Relaxed structures from a DFT study of rock-salt MgO with 4 Be for Mg in 16 formula units; one quasi-random cell, (001) film clamped to the lattice of TiN

They can include metastable forms, forms that only their symmetry keeps from distorting, and reference structures, such as a clean host or a free molecule. Many lattices were held, and may come from another functional. Learned potentials proposed many of the starting structures, and made any amorphous part.

A crystal, started in the rock salt structure (4 Be, 12 Mg and 16 O atoms), loosely relaxed in PBEsol while clamped as a (001) film:
32
Lattice="4.1826 4.1871 4.0723 4.3154 4.2997 -4.2716 -4.0779 4.195 -4.1779" pbc="T T T"
Be 0.697 6.944 -6.8
O 2.279 10.439 -6.367
O 0.26 8.331 -6.252
Mg -1.88 6.348 -4.253
Mg 4.334 8.439 -4.308
Mg 2.144 6.301 -4.195
Mg 0.234 8.354 -4.181
O 4.415 10.558 -4.183
O 0.1 6.32 -4.051
O -2.136 4.252 -4.016
O 2.29 8.46 -3.998
Be 2.73 8.917 -2.542
Be -1.798 4.561 -2.42
O 6.3 10.54 -2.285
Mg 2.294 4.11 -2.194
Mg 4.227 6.219 -2.192
O 4.167 8.321 -2.206
Mg 6.312 8.475 -2.173
O 2.172 10.394 -2.208
O -0.235 4.184 -2.089
O 2.18 6.108 -2.128
Mg 0.161 6.356 -2.039
Be 0.531 8.765 -0.518
Mg 4.222 8.443 -0.17
Mg 2.184 6.243 -0.145
O 4.21 6.272 -0.082
Mg 6.348 6.366 -0.132
O 6.214 8.375 -0.139
O 0.02 1.93 -0.041
O 2.087 4.137 -0.032
Mg 4.1 6.304 1.946
O 4.095 4.212 2.204

A crystal, started in the rock salt structure (4 Be, 12 Mg and 16 O atoms), loosely relaxed in PBEsol while clamped as a (001) film:
32
Lattice="4.2802 4.2652 4.0778 4.2179 4.2216 -4.2771 -4.1754 4.1169 -4.1834" pbc="T T T"
Be 0.52 6.841 -6.861
O 2.137 10.269 -6.367
O 0.071 8.214 -6.324
Be 2.426 8.69 -5.989
O 2.189 8.378 -4.432
Mg 2.046 6.209 -4.26
Mg 4.244 8.392 -4.258
Mg -0.066 4.166 -4.199
Mg -2.014 6.238 -4.197
Mg 0.095 8.273 -4.248
O 4.334 10.535 -4.244
O -0.007 6.238 -4.102
O 6.241 10.542 -2.369
O 4.115 8.279 -2.251
O 2.116 10.368 -2.256
Mg 2.207 4.072 -2.217
O 2.126 6.074 -2.209
Mg 4.184 6.152 -2.239
Mg 6.242 8.456 -2.208
O -0.228 4.14 -2.083
Mg 0.104 6.32 -2.098
Be 2.661 8.879 -2.018
Be 0.515 8.725 -0.667
O 2.112 8.444 -0.515
Mg 2.179 6.272 -0.225
O 6.195 8.382 -0.179
O 0.019 1.876 -0.084
O 4.2 6.276 -0.117
Mg 6.355 6.383 -0.09
O 2.071 4.129 -0.049
Mg 4.135 6.35 1.908
O 4.092 4.261 2.089

A crystal, started in the rock salt structure (4 Be, 12 Mg and 16 O atoms), relaxed in PBEsol while clamped as a (001) film:
32
Lattice="4.2017 4.1903 4.0759 4.2963 4.2965 -4.2752 -4.097 4.1918 -4.1815" pbc="T T T"
Be -0.072 8.032 -7.992
O 0.338 8.504 -6.499
O -1.775 6.399 -6.307
Be 1.865 8.034 -6.113
O 2.232 8.484 -4.63
O 0.121 6.317 -4.386
Mg 2.307 10.513 -4.382
Mg 2.357 6.429 -4.254
Mg 0.205 8.475 -4.289
Mg 0.092 4.225 -4.165
O 2.491 4.322 -4.169
Mg 4.392 6.508 -2.256
O 0.31 8.452 -2.276
O 0.278 4.302 -2.173
Mg 0.047 6.309 -2.199
O 2.209 6.554 -2.184
O 4.454 8.663 -2.206
O -1.905 2.248 -2.082
Mg 0.178 2.199 -2.063
Mg 2.258 4.296 -2.1
Be 3.872 10.073 -1.847
Be 1.748 8.084 -1.743
O 2.239 8.424 -0.299
Mg 0.075 4.319 -0.066
O 2.255 4.347 -0.073
O 0.101 6.429 -0.12
O 4.353 6.392 -0.147
Mg 2.053 2.085 0.032
O 0.08 2.312 -0.011
Mg 2.206 6.392 -0.017
O 2.148 2.307 2.025
Mg 2.242 4.326 2.041

A crystal, started in the rock salt structure (4 Be, 12 Mg and 16 O atoms), relaxed in r2SCAN+rVV10 while clamped as a (001) film:
32
Lattice="4.2224 4.2088 4.0262 4.3221 4.3191 -4.2347 -4.114 4.2107 -4.1354" pbc="T T T"
Be -0.096 8.045 -7.892
O 0.348 8.545 -6.432
O -1.773 6.441 -6.243
Be 1.868 8.057 -6.046
O 2.245 8.523 -4.582
O 0.12 6.346 -4.338
Mg 0.21 8.517 -4.252
Mg 2.323 10.55 -4.345
Mg 2.387 6.463 -4.212
Mg 0.096 4.244 -4.126
O 2.51 4.346 -4.127
O 0.318 8.491 -2.252
O 0.291 4.327 -2.151
Mg 0.045 6.337 -2.189
Mg 4.428 6.541 -2.239
O 2.219 6.582 -2.164
O 4.49 8.712 -2.192
O -1.905 2.262 -2.059
Mg 2.262 4.322 -2.08
Mg 0.181 2.214 -2.049
Be 3.881 10.105 -1.83
Be 1.742 8.107 -1.721
O 2.277 8.464 -0.312
O 4.385 6.425 -0.154
Mg 0.082 4.343 -0.07
O 2.276 4.382 -0.074
O 0.101 6.459 -0.123
Mg 2.062 2.088 0.023
O 0.089 2.337 -0.015
Mg 2.226 6.423 -0.028
O 2.16 2.327 1.999
Mg 2.256 4.346 2.014

A crystal, started in the rock salt structure (4 Be, 12 Mg and 16 O atoms), relaxed in LDA while clamped as a (001) film:
32
Lattice="4.1688 4.1611 4.0161 4.2585 4.2623 -4.2014 -4.0725 4.1659 -4.1149" pbc="T T T"
Be -0.079 7.983 -7.87
O 0.322 8.448 -6.385
O -1.772 6.354 -6.201
Be 1.85 7.986 -6.023
O 2.209 8.426 -4.546
O 0.114 6.275 -4.311
Mg 2.28 10.438 -4.299
Mg 2.328 6.385 -4.183
Mg 0.196 8.417 -4.222
Mg 0.083 4.196 -4.1
O 2.466 4.29 -4.102
Mg 0.04 6.266 -2.163
Mg 4.353 6.457 -2.21
O 0.297 8.393 -2.226
O 4.41 8.599 -2.161
O 0.271 4.272 -2.133
Mg 2.236 4.265 -2.066
O 2.183 6.508 -2.139
O -1.897 2.233 -2.047
Mg 0.171 2.181 -2.033
Be 3.843 10.01 -1.82
Be 1.728 8.03 -1.708
O 2.211 8.364 -0.272
Mg 0.067 4.289 -0.062
O 2.235 4.314 -0.065
O 4.314 6.345 -0.135
O 0.093 6.385 -0.105
Mg 2.037 2.071 0.028
O 0.076 2.295 -0.01
Mg 2.183 6.341 -0.015
O 2.13 2.29 1.998
Mg 2.224 4.295 2.014
